Relaxed structures from a DFT study of a vacancy of Mg next to interstitial H in MgO (Fm-3m)

They can include metastable forms and reference structures, such as a clean host or a free molecule. Learned potentials proposed many of the starting structures, and made any amorphous part.

A periodic cell (HMg79O80, charge -1), relaxed in DD-r2SCAN (33.3% exact exchange):
160
Lattice="4.1658 8.3316 -8.3316 8.3316 8.3316 4.1658 8.3316 -8.3316 4.1658" pbc="T T T"
O 6.246 6.25 -6.255
Mg 4.165 6.314 -6.316
Mg 6.182 8.332 -6.317
O 8.341 8.332 -6.242
Mg 10.466 2.032 -4.169
O 8.316 2.096 -4.169
Mg 4.165 4.179 -4.174
O 6.247 4.172 -4.165
Mg 8.334 4.164 -4.167
O 10.402 4.184 -4.168
Mg 12.496 4.186 -4.158
Mg 6.237 6.26 -4.178
O 8.327 6.251 -4.165
Mg 10.406 6.251 -4.167
O 12.494 6.259 -4.163
Mg 8.317 8.332 -4.179
O 10.412 8.332 -4.161
Mg 12.494 8.332 -4.165
O 8.327 10.412 -4.165
Mg 10.406 10.412 -4.167
O 12.494 10.404 -4.163
O 10.402 12.479 -4.168
Mg 12.496 12.477 -4.158
O 4.166 6.238 -4.148
O 6.259 8.332 -4.148
Mg 10.479 0 -2.151
Mg 6.255 0 -2.083
O 8.321 0 -2.079
Mg 12.496 2.018 -2.15
O 2.079 2.081 -2.088
Mg 4.17 2.089 -2.074
O 6.251 2.088 -2.084
Mg 8.342 2.075 -2.094
O 10.415 2.084 -2.089
O 14.578 2.082 -2.09
O 4.168 4.167 -2.082
Mg 6.25 4.168 -2.084
O 8.332 4.171 -2.077
Mg 10.422 4.156 -2.091
O 12.494 4.179 -2.074
Mg 14.569 4.153 -2.091
Mg 8.33 6.244 -2.086
Mg 12.494 6.246 -2.077
O 14.574 6.249 -2.082
Mg 16.657 6.241 -2.074
O 6.254 6.252 -2.072
O 10.409 6.255 -2.075
Mg 6.248 8.332 -2.084
O 8.334 8.332 -2.079
Mg 10.414 8.332 -2.083
O 12.49 8.332 -2.075
Mg 14.575 8.332 -2.083
Mg 8.33 10.419 -2.086
O 10.409 10.408 -2.075
Mg 12.494 10.417 -2.077
O 14.574 10.414 -2.082
Mg 16.657 10.422 -2.074
Mg 10.422 12.507 -2.091
O 12.494 12.484 -2.074
Mg 14.569 12.51 -2.091
O 12.496 0 -1.959
O 10.411 -4.166 0.001
Mg 6.252 -2.085 -0.002
O 8.333 -2.081 -0.006
Mg 10.426 -2.071 -0.012
O 2.2 0 -0.025
Mg 4.184 0 0.008
O 6.256 0 0
Mg 8.344 0 -0.014
O 10.404 0 0.016
Mg 12.497 0 0.011
Mg 2.029 2.031 -0.004
O 4.181 2.094 -0.004
Mg 6.252 2.084 -0.002
O 8.333 2.081 -0.006
Mg 10.426 2.071 -0.012
O 12.497 2.093 0.018
Mg 14.569 2.072 -0.012
Mg 4.159 4.158 0.003
O 6.253 4.17 0.002
Mg 8.335 4.157 -0.002
O 10.411 4.166 0.001
Mg 12.496 4.152 -0.009
O 14.579 4.16 0
Mg 16.666 4.168 -0.002
Mg 6.25 6.247 0.012
Mg 10.413 6.245 0.01
O 12.494 6.25 0.005
Mg 14.579 6.241 0
O 16.648 6.235 -0.004
O 8.332 6.267 0.025
Mg 18.798 6.3 -0.003
Mg 8.332 8.332 -0.039
O 10.397 8.332 0.025
Mg 12.501 8.332 0.005
O 14.575 8.332 -0.004
Mg 16.644 8.332 0.007
O 18.628 8.332 -0.025
Mg 10.413 10.418 0.01
O 12.494 10.413 0.005
Mg 14.579 10.422 0
O 4.163 -4.163 2.082
Mg 6.243 -4.158 2.091
Mg 10.419 -4.158 2.09
O 8.331 -4.137 2.067
Mg 4.153 -2.073 2.073
O 6.248 -2.078 2.082
Mg 8.333 -2.075 2.077
O 10.416 -2.078 2.086
Mg 12.499 -2.085 2.085
Mg 6.247 0 2.082
O 8.328 0 2.085
Mg 10.413 0 2.081
O 12.503 0 2.098
Mg 4.153 2.073 2.073
O 6.248 2.078 2.082
Mg 8.333 2.075 2.077
O 10.416 2.078 2.086
Mg 12.499 2.085 2.085
O 14.585 2.08 2.094
O 8.331 4.137 2.067
O 4.163 4.163 2.082
Mg 6.243 4.158 2.091
Mg 10.419 4.158 2.09
O 12.499 4.165 2.084
Mg 14.581 4.163 2.082
O 16.664 4.16 2.089
Mg 8.331 6.185 2.125
Mg 12.501 6.242 2.092
O 14.583 6.243 2.081
O 18.746 6.248 2.077
O 6.251 6.25 2.079
O 10.411 6.25 2.078
Mg 16.674 6.257 2.072
Mg 10.476 8.332 2.126
O 12.524 8.332 2.068
O 8.331 8.332 2.165
H 8.332 8.332 3.136
O 8.33 -6.129 4.141
O 8.33 6.129 4.141
O 10.424 -4.149 4.163
Mg 10.416 -2.083 4.168
O 12.501 -2.08 4.17
O 10.409 0 4.166
Mg 12.494 0 4.169
O 14.6 0 4.192
Mg 10.416 2.082 4.168
O 12.501 2.08 4.17
Mg 14.581 2.084 4.178
O 16.664 2.065 4.191
O 10.424 4.149 4.163
Mg 12.49 4.173 4.169
O 14.584 4.162 4.168
Mg 16.667 4.175 4.164
O 12.512 6.238 4.162
Mg 10.361 6.301 4.162
O 12.47 0 6.233
O 14.583 2.081 6.245
Mg 14.518 0 6.292
Mg 16.663 2.147 6.291

A periodic cell (HMg79O80, charge -1), relaxed in r2SCAN:
160
Lattice="4.2038 8.4076 -8.4076 8.4076 8.4076 4.2038 8.4076 -8.4076 4.2038" pbc="T T T"
Mg 4.203 6.372 -6.374
Mg 6.238 8.408 -6.375
O 6.303 6.307 -6.313
O 8.417 8.408 -6.299
Mg 10.562 2.049 -4.207
O 8.392 2.116 -4.207
Mg 4.202 4.217 -4.213
O 6.304 4.21 -4.203
Mg 8.41 4.201 -4.206
O 10.497 4.223 -4.206
Mg 12.61 4.225 -4.195
O 4.204 6.295 -4.186
Mg 6.294 6.317 -4.216
O 8.402 6.308 -4.203
Mg 10.501 6.308 -4.205
O 12.608 6.316 -4.201
O 6.316 8.408 -4.185
Mg 8.392 8.408 -4.218
O 10.507 8.408 -4.199
Mg 12.608 8.408 -4.203
O 8.402 10.507 -4.203
Mg 10.501 10.507 -4.205
O 12.608 10.499 -4.201
O 10.497 12.592 -4.206
Mg 12.61 12.591 -4.195
Mg 10.575 0 -2.171
Mg 12.61 2.036 -2.17
Mg 6.312 0 -2.102
O 8.397 0 -2.098
O 2.098 2.1 -2.107
Mg 4.208 2.108 -2.093
O 6.308 2.107 -2.104
Mg 8.419 2.094 -2.113
O 10.51 2.102 -2.109
O 14.71 2.1 -2.109
O 4.206 4.204 -2.101
Mg 6.307 4.207 -2.102
O 8.408 4.209 -2.096
Mg 10.518 4.194 -2.11
O 12.608 4.217 -2.093
Mg 14.702 4.191 -2.11
O 6.311 6.309 -2.09
Mg 8.406 6.301 -2.106
O 10.503 6.312 -2.094
Mg 12.608 6.303 -2.096
O 14.707 6.306 -2.101
Mg 16.809 6.298 -2.092
Mg 6.305 8.408 -2.104
O 8.41 8.408 -2.099
Mg 10.509 8.408 -2.102
O 12.604 8.408 -2.094
Mg 14.708 8.408 -2.102
Mg 8.406 10.514 -2.106
O 10.503 10.503 -2.094
Mg 12.608 10.512 -2.096
O 14.707 10.509 -2.101
Mg 16.809 10.517 -2.092
Mg 10.518 12.621 -2.11
O 12.608 12.598 -2.093
Mg 14.702 12.624 -2.11
O 12.61 0 -1.977
O 10.506 -4.204 0.001
Mg 6.309 -2.104 -0.002
O 8.41 -2.1 -0.006
Mg 10.521 -2.089 -0.012
O 2.22 0 -0.025
Mg 4.222 0 0.008
O 6.312 0 0
Mg 8.42 0 -0.015
O 10.499 0 0.016
Mg 12.611 0 0.01
Mg 2.047 2.049 -0.004
O 4.219 2.113 -0.004
Mg 6.309 2.104 -0.002
O 8.41 2.1 -0.006
Mg 10.521 2.089 -0.012
O 12.611 2.112 0.018
Mg 14.702 2.091 -0.012
Mg 4.197 4.196 0.003
O 6.31 4.208 0.002
Mg 8.411 4.195 -0.001
O 10.506 4.204 0.001
Mg 12.61 4.19 -0.009
O 14.712 4.197 0
Mg 16.818 4.206 -0.002
Mg 6.307 6.305 0.012
O 8.408 6.324 0.026
Mg 10.508 6.302 0.011
O 12.608 6.307 0.005
Mg 14.712 6.297 0.001
O 16.8 6.292 -0.004
Mg 18.97 6.358 -0.004
Mg 8.408 8.408 -0.041
O 10.491 8.408 0.026
Mg 12.615 8.408 0.005
O 14.708 8.408 -0.004
Mg 16.796 8.408 0.007
O 18.797 8.408 -0.025
Mg 10.508 10.513 0.011
O 12.608 10.508 0.005
Mg 14.712 10.518 0.001
O 4.201 -4.201 2.101
Mg 6.299 -4.196 2.11
O 8.407 -4.174 2.086
Mg 10.514 -4.196 2.109
Mg 4.191 -2.092 2.092
O 6.305 -2.097 2.101
Mg 8.409 -2.094 2.096
O 10.511 -2.097 2.105
Mg 12.613 -2.104 2.104
Mg 6.304 0 2.101
O 8.404 0 2.104
Mg 10.508 0 2.1
O 12.617 0 2.118
Mg 4.191 2.092 2.092
O 6.305 2.097 2.101
Mg 8.409 2.094 2.096
O 10.511 2.097 2.105
Mg 12.613 2.104 2.104
O 14.719 2.099 2.113
O 4.201 4.201 2.101
Mg 6.299 4.196 2.11
O 8.407 4.174 2.086
Mg 10.514 4.196 2.109
O 12.613 4.203 2.103
Mg 14.714 4.201 2.101
O 16.816 4.198 2.108
Mg 8.407 6.241 2.145
O 6.308 6.307 2.098
O 10.506 6.307 2.097
Mg 12.616 6.299 2.111
O 14.716 6.3 2.1
Mg 16.826 6.314 2.091
O 18.918 6.305 2.095
Mg 10.572 8.408 2.145
O 12.638 8.408 2.087
O 8.407 8.408 2.185
H 8.408 8.408 3.166
O 8.406 -6.184 4.179
O 10.519 -4.187 4.201
Mg 10.511 -2.102 4.206
O 12.616 -2.099 4.208
O 10.503 0 4.204
Mg 12.608 0 4.207
O 14.734 0 4.231
Mg 10.511 2.101 4.206
O 12.616 2.098 4.208
Mg 14.715 2.103 4.216
O 16.816 2.083 4.229
O 10.519 4.187 4.201
Mg 12.604 4.212 4.207
O 14.718 4.2 4.206
Mg 16.819 4.213 4.202
O 8.406 6.184 4.179
O 12.627 6.295 4.2
Mg 10.454 6.359 4.2
O 12.584 0 6.29
Mg 14.651 0 6.35
O 14.716 2.1 6.302
Mg 16.815 2.167 6.349

A periodic cell (HMg79O80, charge +1, net moment 2 μB), relaxed in HSEsol:
160
Lattice="4.1752 8.3503 -8.3503 8.3503 8.3503 4.1752 8.3503 -8.3503 4.1752" pbc="T T T"
O 8.352 4.172 -6.261
O 6.269 6.263 -6.267
Mg 6.247 8.351 -6.255
Mg 4.172 6.261 -6.25
Mg 12.512 0 -4.162
O 8.347 2.061 -4.155
Mg 10.433 2.084 -4.159
O 12.515 2.085 -4.166
O 2.087 4.17 -4.172
Mg 4.171 4.182 -4.173
O 6.27 4.169 -4.174
Mg 8.352 4.178 -4.17
O 10.435 4.173 -4.172
Mg 12.522 4.17 -4.17
O 4.188 6.253 -4.173
Mg 6.267 6.26 -4.176
O 8.359 6.27 -4.182
Mg 10.441 6.256 -4.173
O 6.278 8.35 -4.181
Mg 8.349 8.351 -4.169
O 10.463 8.351 -4.191
O 8.359 10.431 -4.182
Mg 10.441 10.445 -4.173
O 10.435 12.528 -4.172
Mg 12.522 12.531 -4.17
O 12.515 14.616 -4.167
Mg 12.535 8.35 -4.117
O 8.336 0 -2.08
O 12.535 0 -2.09
O 2.089 2.082 -2.079
Mg 4.176 2.095 -2.084
O 6.269 2.075 -2.076
O 10.425 2.081 -2.077
Mg 12.522 2.09 -2.075
O 14.619 2.088 -2.091
O 4.177 4.171 -2.083
Mg 6.262 4.185 -2.088
O 8.35 4.188 -2.09
Mg 10.439 4.175 -2.077
O 12.526 4.18 -2.089
Mg 14.612 4.176 -2.085
O 16.702 4.179 -2.085
O 6.269 6.264 -2.089
Mg 8.354 6.269 -2.09
O 10.445 6.268 -2.088
Mg 12.527 6.256 -2.08
O 14.614 6.269 -2.088
Mg 6.271 8.351 -2.088
O 8.36 8.35 -2.092
Mg 10.438 8.351 -2.08
O 12.533 8.35 -2.076
Mg 14.61 8.35 -2.101
Mg 8.354 10.432 -2.09
O 10.445 10.433 -2.088
Mg 12.527 10.445 -2.08
O 14.614 10.432 -2.089
Mg 10.439 12.526 -2.077
O 12.526 12.521 -2.089
Mg 14.612 12.525 -2.086
Mg 10.468 0 -2.019
Mg 8.351 2.122 -2.041
Mg 16.706 8.351 -0.12
O 8.331 -2.162 0.007
Mg 6.297 -2.125 0.003
Mg 10.403 -2.037 0.006
O 2.06 0 0.001
Mg 4.052 0.001 -0.002
O 6.251 0.001 -0.002
O 10.533 0 0.017
Mg 12.55 0 0.003
Mg 10.404 2.037 0.005
Mg 2.067 2.097 0.003
O 4.191 2.064 0.003
Mg 6.294 2.125 0.003
O 12.539 2.098 0.002
Mg 14.617 2.091 0
O 8.329 2.159 0.006
Mg 4.175 4.182 -0.002
O 6.255 4.192 0.003
Mg 8.352 4.217 0
O 10.436 4.18 0.004
Mg 12.521 4.168 0.002
O 14.62 4.182 0.002
Mg 16.702 4.173 0.006
Mg 6.26 6.271 -0.004
O 8.352 6.274 0.003
Mg 10.441 6.265 0.004
O 12.532 6.27 0.008
Mg 14.616 6.256 0.006
O 16.697 6.291 0.021
Mg 18.783 6.267 0.017
Mg 8.35 8.351 -0.001
O 10.443 8.35 0.008
Mg 12.521 8.351 0.001
O 14.638 8.351 0.014
O 18.756 8.351 0.026
Mg 10.441 10.436 0.004
O 12.532 10.431 0.008
Mg 14.616 10.445 0.006
H 8.444 -0.001 1.028
O 8.344 0 2.002
Mg 6.259 -4.189 2.092
O 8.347 -4.194 2.095
Mg 10.441 -4.178 2.082
Mg 4.176 -2.096 2.088
O 6.271 -2.076 2.082
Mg 8.351 -2.145 2.065
O 10.428 -2.082 2.087
Mg 12.531 -2.092 2.079
O 4.185 0 2.061
Mg 6.226 0 2.118
Mg 10.508 0 2.059
O 12.551 0 2.096
Mg 4.176 2.096 2.088
O 6.271 2.076 2.082
Mg 8.351 2.145 2.065
O 10.427 2.082 2.087
Mg 12.532 2.092 2.079
O 14.62 2.086 2.086
Mg 6.259 4.19 2.092
O 8.347 4.193 2.094
Mg 10.441 4.178 2.082
O 12.527 4.18 2.092
Mg 14.613 4.166 2.087
O 16.7 4.162 2.085
Mg 16.702 6.229 2.137
O 6.254 6.272 2.095
Mg 8.344 6.27 2.095
O 10.439 6.269 2.096
Mg 12.526 6.256 2.091
O 14.62 6.275 2.1
O 18.776 6.27 2.098
O 8.341 8.35 2.097
Mg 10.417 8.351 2.083
O 12.532 8.351 2.111
Mg 14.583 8.351 2.07
O 10.439 -4.177 4.175
O 8.35 -2.07 4.156
Mg 10.437 -2.088 4.165
O 12.521 -2.086 4.169
O 10.419 0 4.152
Mg 12.53 0 4.163
O 14.617 0 4.175
O 8.35 2.07 4.156
Mg 10.437 2.088 4.165
O 12.521 2.086 4.169
Mg 14.61 2.08 4.172
O 16.702 2.076 4.179
Mg 16.703 4.135 4.175
O 10.439 4.178 4.175
Mg 12.526 4.169 4.173
O 14.605 4.159 4.179
Mg 10.418 6.254 4.178
O 12.542 6.287 4.178
Mg 12.523 -2.095 6.247
O 12.52 0 6.234
Mg 12.524 2.096 6.246
Mg 14.619 0 6.25
O 14.604 2.079 6.27
Mg 16.695 2.081 6.271

A periodic cell (HMg79O80, net moment 1 μB), relaxed in HSEsol:
160
Lattice="4.1752 8.3503 -8.3503 8.3503 8.3503 4.1752 8.3503 -8.3503 4.1752" pbc="T T T"
Mg 4.174 6.226 -6.327
O 6.255 6.269 -6.269
Mg 6.296 8.35 -6.327
Mg 10.483 2.044 -4.178
O 8.337 2.1 -4.175
O 2.089 4.178 -4.176
Mg 4.174 4.174 -4.181
O 6.257 4.185 -4.177
Mg 8.353 4.173 -4.178
O 10.428 4.193 -4.175
O 4.175 6.291 -4.196
Mg 6.26 6.265 -4.191
O 8.342 6.27 -4.178
Mg 10.433 6.267 -4.178
O 6.234 8.35 -4.196
Mg 8.349 8.35 -4.186
O 10.438 8.35 -4.174
Mg 12.523 8.35 -4.173
O 8.342 10.431 -4.178
Mg 10.433 10.434 -4.178
O 10.428 12.508 -4.175
Mg 10.402 0 -2.152
Mg 12.524 2.124 -2.152
Mg 6.264 0 -2.089
O 8.335 0 -2.082
O 12.523 0 -2.089
O 2.082 2.085 -2.089
Mg 4.178 2.093 -2.08
O 6.263 2.095 -2.089
Mg 8.35 2.091 -2.099
O 10.444 2.084 -2.093
O 14.605 2.081 -2.094
O 4.176 4.185 -2.095
Mg 6.263 4.179 -2.089
O 8.349 4.183 -2.083
Mg 10.436 4.178 -2.097
O 12.523 4.194 -2.078
Mg 14.613 4.175 -2.097
O 6.261 6.272 -2.086
Mg 8.348 6.259 -2.092
O 10.43 6.271 -2.082
Mg 12.522 6.267 -2.082
O 14.608 6.264 -2.086
Mg 16.697 6.257 -2.077
Mg 6.269 8.35 -2.075
O 8.343 8.35 -2.094
Mg 10.439 8.35 -2.088
O 12.518 8.35 -2.08
Mg 14.606 8.35 -2.085
O 16.679 8.35 -2.095
Mg 8.348 10.441 -2.092
O 10.43 10.43 -2.082
Mg 12.522 10.434 -2.082
O 14.608 10.437 -2.086
Mg 16.697 10.444 -2.077
Mg 10.436 12.522 -2.097
O 12.523 12.507 -2.078
Mg 14.613 12.525 -2.097
Mg 6.266 -2.091 -0.003
O 8.357 -2.083 -0.008
Mg 10.441 -2.085 -0.016
O 2.191 0 -0.007
Mg 4.201 0 -0.001
O 6.269 0 -0.001
Mg 8.35 0 -0.012
O 10.467 0 -0.024
Mg 2.041 2.043 -0.004
O 4.187 2.098 -0.003
Mg 6.266 2.091 -0.003
O 8.357 2.083 -0.008
Mg 10.441 2.085 -0.016
O 12.526 2.059 -0.021
Mg 14.61 2.085 -0.016
Mg 4.17 4.169 0.003
O 6.267 4.181 0.001
Mg 8.352 4.171 -0.001
O 10.439 4.172 -0.001
Mg 12.524 4.176 -0.006
O 14.607 4.166 -0.002
Mg 16.704 4.177 -0.002
Mg 6.265 6.262 0.015
O 8.35 6.282 0.023
Mg 10.436 6.263 0.01
O 12.52 6.265 0.006
Mg 14.609 6.257 0.001
O 16.688 6.251 0
Mg 18.833 6.307 -0.003
Mg 8.352 8.35 -0.041
O 10.416 8.35 0.025
Mg 12.526 8.35 0.005
O 14.606 8.35 -0.001
Mg 16.673 8.35 0
O 18.683 8.35 -0.006
Mg 10.436 10.438 0.01
O 12.52 10.436 0.006
Mg 14.609 10.444 0.001
Mg 12.526 0 0.114
O 4.174 -4.173 2.087
Mg 6.259 -4.17 2.095
Mg 10.441 -4.169 2.093
O 8.352 -4.15 2.075
Mg 4.174 -2.088 2.076
O 6.265 -2.083 2.085
Mg 8.352 -2.081 2.08
O 10.446 -2.077 2.081
Mg 12.528 -2.096 2.104
O 4.19 0 2.095
Mg 6.266 0 2.085
O 8.357 0 2.079
Mg 10.43 0 2.1
O 12.531 0 2.117
Mg 4.174 2.088 2.076
O 6.265 2.084 2.085
Mg 8.352 2.081 2.08
O 10.446 2.077 2.081
Mg 12.528 2.096 2.104
O 14.611 2.078 2.089
O 8.352 4.15 2.075
O 4.174 4.173 2.087
Mg 6.259 4.17 2.095
Mg 10.441 4.169 2.093
O 12.526 4.166 2.081
Mg 14.614 4.171 2.087
O 16.699 4.167 2.092
Mg 8.351 6.203 2.129
O 6.269 6.267 2.089
O 10.432 6.265 2.086
Mg 12.528 6.257 2.095
O 14.613 6.256 2.086
Mg 16.7 6.259 2.076
O 18.794 6.267 2.082
Mg 10.495 8.35 2.128
O 12.545 8.35 2.078
O 8.351 8.35 2.179
H 8.353 8.35 3.16
O 8.35 -6.154 4.168
O 10.447 -4.159 4.172
Mg 8.349 -4.145 4.175
O 8.349 -2.076 4.175
Mg 10.44 -2.085 4.18
O 12.531 -2.084 4.181
O 10.434 0 4.177
Mg 12.524 0 4.19
O 14.635 0 4.203
O 8.35 2.076 4.175
Mg 10.44 2.085 4.18
O 12.531 2.084 4.181
Mg 14.616 2.088 4.19
O 16.7 2.069 4.199
Mg 8.349 4.145 4.175
O 10.447 4.159 4.172
Mg 12.521 4.181 4.178
O 14.617 4.17 4.176
Mg 16.702 4.18 4.174
O 8.35 6.154 4.168
Mg 10.391 6.307 4.171
O 12.537 6.252 4.172
Mg 14.558 0 6.307
O 14.619 2.084 6.264
Mg 16.701 2.147 6.304

A periodic cell (HMg79O80, charge -1), relaxed in HSEsol:
160
Lattice="4.1752 8.3503 -8.3503 8.3503 8.3503 4.1752 8.3503 -8.3503 4.1752" pbc="T T T"
Mg 4.174 6.328 -6.33
O 6.26 6.264 -6.269
Mg 6.196 8.35 -6.331
O 8.36 8.35 -6.256
Mg 10.49 2.036 -4.179
O 8.335 2.101 -4.179
Mg 4.174 4.188 -4.184
O 6.262 4.181 -4.175
Mg 8.353 4.173 -4.177
O 10.425 4.193 -4.177
Mg 12.524 4.195 -4.167
O 4.175 6.252 -4.158
Mg 6.251 6.274 -4.187
O 8.345 6.265 -4.174
Mg 10.43 6.265 -4.177
O 12.522 6.273 -4.173
O 6.273 8.35 -4.157
Mg 8.335 8.35 -4.189
O 10.435 8.35 -4.17
Mg 12.522 8.35 -4.175
O 8.345 10.436 -4.174
Mg 10.43 10.436 -4.177
O 12.522 10.428 -4.173
O 10.425 12.507 -4.177
Mg 12.524 12.505 -4.167
Mg 10.502 0 -2.155
Mg 12.524 2.022 -2.154
Mg 6.269 0 -2.088
O 8.34 0 -2.084
O 2.084 2.086 -2.093
Mg 4.179 2.094 -2.079
O 6.266 2.093 -2.089
Mg 8.361 2.08 -2.099
O 10.438 2.088 -2.094
O 14.611 2.086 -2.094
O 4.177 4.176 -2.087
Mg 6.264 4.178 -2.088
O 8.351 4.181 -2.082
Mg 10.446 4.165 -2.096
O 12.523 4.188 -2.079
Mg 14.602 4.163 -2.096
O 6.268 6.266 -2.076
Mg 8.349 6.258 -2.091
O 10.432 6.269 -2.08
Mg 12.522 6.26 -2.082
O 14.607 6.263 -2.087
Mg 16.695 6.255 -2.078
Mg 6.262 8.35 -2.089
O 8.353 8.35 -2.084
Mg 10.437 8.35 -2.088
O 12.518 8.35 -2.08
Mg 14.607 8.35 -2.088
Mg 8.349 10.442 -2.091
O 10.432 10.432 -2.08
Mg 12.522 10.441 -2.082
O 14.607 10.438 -2.087
Mg 16.695 10.445 -2.078
Mg 10.446 12.535 -2.096
O 12.523 12.513 -2.079
Mg 14.602 12.538 -2.096
O 12.524 0 -1.964
O 10.435 -4.175 0.001
Mg 6.266 -2.089 -0.002
O 8.352 -2.086 -0.006
Mg 10.449 -2.076 -0.012
O 2.203 0 -0.025
Mg 4.193 0 0.008
O 6.27 0 0
Mg 8.362 0 -0.014
O 10.427 0 0.015
Mg 12.525 0 0.011
Mg 2.034 2.035 -0.004
O 4.19 2.098 -0.004
Mg 6.266 2.089 -0.002
O 8.352 2.085 -0.006
Mg 10.449 2.075 -0.012
O 12.526 2.098 0.017
Mg 14.602 2.077 -0.012
Mg 4.168 4.167 0.003
O 6.267 4.179 0.002
Mg 8.354 4.166 -0.002
O 10.435 4.175 0.001
Mg 12.524 4.162 -0.009
O 14.612 4.169 0
Mg 16.703 4.177 -0.002
O 16.686 6.249 -0.004
Mg 6.264 6.261 0.012
O 8.351 6.281 0.025
Mg 10.437 6.259 0.01
O 12.522 6.264 0.004
Mg 14.611 6.255 0
Mg 18.84 6.314 -0.004
Mg 8.351 8.35 -0.039
O 10.419 8.35 0.026
Mg 12.529 8.35 0.005
O 14.608 8.35 -0.004
Mg 16.682 8.35 0.007
O 18.671 8.35 -0.025
Mg 10.437 10.441 0.01
O 12.522 10.437 0.004
Mg 14.611 10.446 0
O 4.172 -4.172 2.086
Mg 6.257 -4.168 2.096
Mg 10.442 -4.168 2.094
O 8.35 -4.146 2.072
Mg 4.163 -2.078 2.077
O 6.262 -2.083 2.086
Mg 8.351 -2.08 2.082
O 10.439 -2.083 2.091
Mg 12.527 -2.09 2.089
Mg 6.261 0 2.087
O 8.346 0 2.089
Mg 10.436 0 2.086
O 12.531 0 2.103
Mg 4.163 2.078 2.077
O 6.262 2.083 2.086
Mg 8.351 2.08 2.082
O 10.439 2.083 2.091
Mg 12.527 2.09 2.089
O 14.618 2.085 2.099
O 8.35 4.146 2.072
O 4.172 4.172 2.086
Mg 6.257 4.168 2.096
Mg 10.442 4.168 2.094
O 12.527 4.174 2.089
Mg 14.614 4.172 2.087
O 16.701 4.17 2.094
Mg 8.35 6.2 2.13
O 6.265 6.264 2.083
O 10.434 6.264 2.082
Mg 12.529 6.257 2.096
O 14.616 6.258 2.086
Mg 16.712 6.271 2.076
O 18.788 6.262 2.081
Mg 10.498 8.35 2.13
O 12.552 8.35 2.073
O 8.35 8.35 2.175
H 8.351 8.35 3.158
O 8.349 -6.144 4.151
O 10.447 -4.159 4.172
Mg 10.439 -2.087 4.177
O 12.529 -2.084 4.179
O 10.432 0 4.175
Mg 12.522 0 4.179
O 14.634 0 4.202
Mg 10.439 2.087 4.177
O 12.529 2.084 4.179
Mg 14.614 2.089 4.187
O 16.701 2.069 4.2
O 10.447 4.159 4.172
Mg 12.519 4.183 4.178
O 14.617 4.171 4.177
Mg 16.704 4.184 4.174
O 8.349 6.144 4.151
Mg 10.384 6.315 4.171
O 12.54 6.252 4.171
O 12.498 0 6.247
Mg 14.552 0 6.306
O 14.615 2.086 6.258
Mg 16.7 2.15 6.305
